Relaxed crystal structures

CaMgHf2N4 (P2/c), relaxed in r2SCAN:
{"group": "P2/c", "cell": {"a": 5.683, "b": 6.397, "c": 5.69, "beta": 111.63}, "sites": [["Ca", "2e", 0, 0.1258, 0.25], ["Mg", "2f", 0.5, 0.3753, 0.25], ["Hf", "2f", 0.5, 0.8677, 0.25], ["Hf", "2e", 0, 0.6214, 0.25], ["N", "4g", 0.7261, 0.1339, 0.5099], ["N", "4g", 0.2412, 0.6171, 0.0247]]}

MgCdHf2N4 (P2/c), relaxed in r2SCAN:
{"group": "P2/c", "cell": {"a": 5.723, "b": 6.32, "c": 5.724, "beta": 113.05}, "sites": [["Cd", "2e", 0, 0.1256, 0.25], ["Mg", "2f", 0.5, 0.376, 0.25], ["Hf", "2f", 0.5, 0.8722, 0.25], ["Hf", "2e", 0, 0.6223, 0.25], ["N", "4g", 0.7184, 0.136, 0.5118], ["N", "4g", 0.2408, 0.6145, 0.0277]]}

CaMg2Zr3N6 (Fddd), relaxed in r2SCAN:
{"group": "Fddd", "origin": 1, "cell": {"a": 6.396, "b": 19.184, "c": 9.41}, "sites": [["Ca", "8a", 0, 0, 0], ["Mg", "16f", 0, 0.3341, 0], ["Zr", "8b", 0, 0, 0.5], ["Zr", "16f", 0, 0.3331, 0.5], ["N", "16g", 0, 0, 0.2642], ["N", "32h", 0.9917, 0.336, 0.2647]]}

Mg2HfTiN4 (Cm), relaxed in r2SCAN:
{"group": "Cm", "cell": {"a": 9.865, "b": 4.337, "c": 4.386, "beta": 116.12}, "sites": [["Mg", "2a", 0, 0, 0], ["Mg", "2a", 0.2483, 0, 0.7462], ["Hf", "2a", 0.496, 0, 0.4944], ["Ti", "2a", 0.7473, 0, 0.2137], ["N", "2a", 0.2536, 0, 0.2579], ["N", "2a", 0.5142, 0, 0.017], ["N", "2a", 0.7427, 0, 0.7708], ["N", "2a", 0.982, 0, 0.484]]}

Mg2HfTiN4 (I-4m2), relaxed in r2SCAN:
{"group": "I-4m2", "cell": {"a": 4.337, "c": 8.879}, "sites": [["Mg", "2a", 0, 0, 0], ["Mg", "2c", 0, 0.5, 0.25], ["Ti", "2b", 0, 0, 0.5], ["Hf", "2d", 0, 0.5, 0.75], ["N", "4e", 0, 0, 0.267], ["N", "4f", 0, 0.5, 0.5054]]}

MgTiN2 (Fdd2), relaxed in r2SCAN:
{"group": "Fdd2", "cell": {"a": 6.024, "b": 8.601, "c": 6.042}, "sites": [["Mg", "8a", 0, 0, 0], ["Ti", "8a", 0, 0, 0.5155], ["N", "16b", 0.0059, 0.2622, 0.9901]]}

Lu2MgZrN4 (I4/mmm), relaxed in r2SCAN:
{"group": "I4/mmm", "cell": {"a": 4.603, "c": 9.397}, "sites": [["Lu", "4d", 0, 0.5, 0.25], ["Mg", "2a", 0, 0, 0], ["Zr", "2b", 0, 0, 0.5], ["N", "4c", 0, 0.5, 0], ["N", "4e", 0, 0, 0.2649]]}

Lu2MgHfN4 (I4/mmm), relaxed in r2SCAN:
{"group": "I4/mmm", "cell": {"a": 4.581, "c": 9.394}, "sites": [["Lu", "4d", 0, 0.5, 0.25], ["Mg", "2a", 0, 0, 0], ["Hf", "2b", 0, 0, 0.5], ["N", "4c", 0, 0.5, 0], ["N", "4e", 0, 0, 0.2673]]}

LiMgZrTaN4 (C2), relaxed in r2SCAN:
{"group": "C2", "cell": {"a": 6.127, "b": 6.137, "c": 5.566, "beta": 123.86}, "sites": [["Li", "2a", 0, 0, 0], ["Ta", "2a", 0, 0.5258, 0], ["Mg", "2b", 0, 0.2495, 0.5], ["Zr", "2b", 0, 0.7492, 0.5], ["N", "4c", 0.2759, 0.9967, 0.5521], ["N", "4c", 0.2641, 0.2401, 0.0167]]}

NaMg2Zr2TaN6 (Fddd), relaxed in r2SCAN:
{"group": "Fddd", "origin": 1, "cell": {"a": 6.262, "b": 18.63, "c": 9.301}, "sites": [["Na", "8a", 0, 0, 0], ["Mg", "16f", 0, 0.3326, 0], ["Ta", "8b", 0, 0, 0.5], ["Zr", "16f", 0, 0.334, 0.5], ["N", "16g", 0, 0, 0.2744], ["N", "32h", 0.9845, 0.3341, 0.2629]]}

LiMg2Zr2TaN6 (Fdd2), relaxed in r2SCAN:
{"group": "Fdd2", "cell": {"a": 18.476, "b": 9.249, "c": 6.185}, "sites": [["Li", "8a", 0, 0, 0], ["Mg", "16b", 0.3323, -0.0029, -0.002], ["Ta", "8a", 0, 0, 0.5093], ["Zr", "16b", 0.3342, 0.5038, -0.0012], ["N", "16b", 0.0002, 0.2738, -0.0024], ["N", "16b", 0.3321, 0.2608, 0.9868], ["N", "16b", 0.6669, 0.2604, 0.0048]]}

LiMg2Hf2TaN6 (Fddd), relaxed in PBEsol:
{"group": "Fddd", "origin": 2, "cell": {"a": 6.131, "b": 9.129, "c": 18.33}, "sites": [["Li", "8a", 0.125, 0.125, 0.125], ["Mg", "16g", 0.125, 0.125, 0.4572], ["Hf", "16g", 0.125, 0.125, 0.2906], ["Ta", "8b", 0.125, 0.125, 0.625], ["N", "16f", 0.125, 0.3961, 0.125], ["N", "32h", 0.1175, 0.3641, 0.9577]]}

CaMg2Zr3N6 (P-3m1), relaxed in r2SCAN:
{"group": "P-3m1", "cell": {"a": 3.246, "c": 15.858}, "sites": [["Ca", "1a", 0, 0, 0], ["N", "2d", "1/3", "2/3", 0.101], ["Zr", "2d", "1/3", "2/3", 0.8219], ["N", "2c", 0, 0, 0.2543], ["Mg", "2d", "1/3", "2/3", 0.3389], ["N", "2d", "1/3", "2/3", 0.5765], ["Zr", "1b", 0, 0, 0.5]]}

CaMg2Zr3N6 (R3m), relaxed in r2SCAN:
{"group": "R3m", "cell": {"a": 3.295, "c": 49.575}, "sites": [["Ca", "3a", 0, 0, 0], ["Mg", "3a", 0, 0, 0.7745], ["Mg", "3a", 0, 0, 0.8843], ["Zr", "3a", 0, 0, 0.3918], ["Zr", "3a", 0, 0, 0.5014], ["Zr", "3a", 0, 0, 0.6111], ["N", "3a", 0, 0, 0.7038], ["N", "3a", 0, 0, 0.0859], ["N", "3a", 0, 0, 0.8147], ["N", "3a", 0, 0, 0.1957], ["N", "3a", 0, 0, 0.9245], ["N", "3a", 0, 0, 0.3054]]}
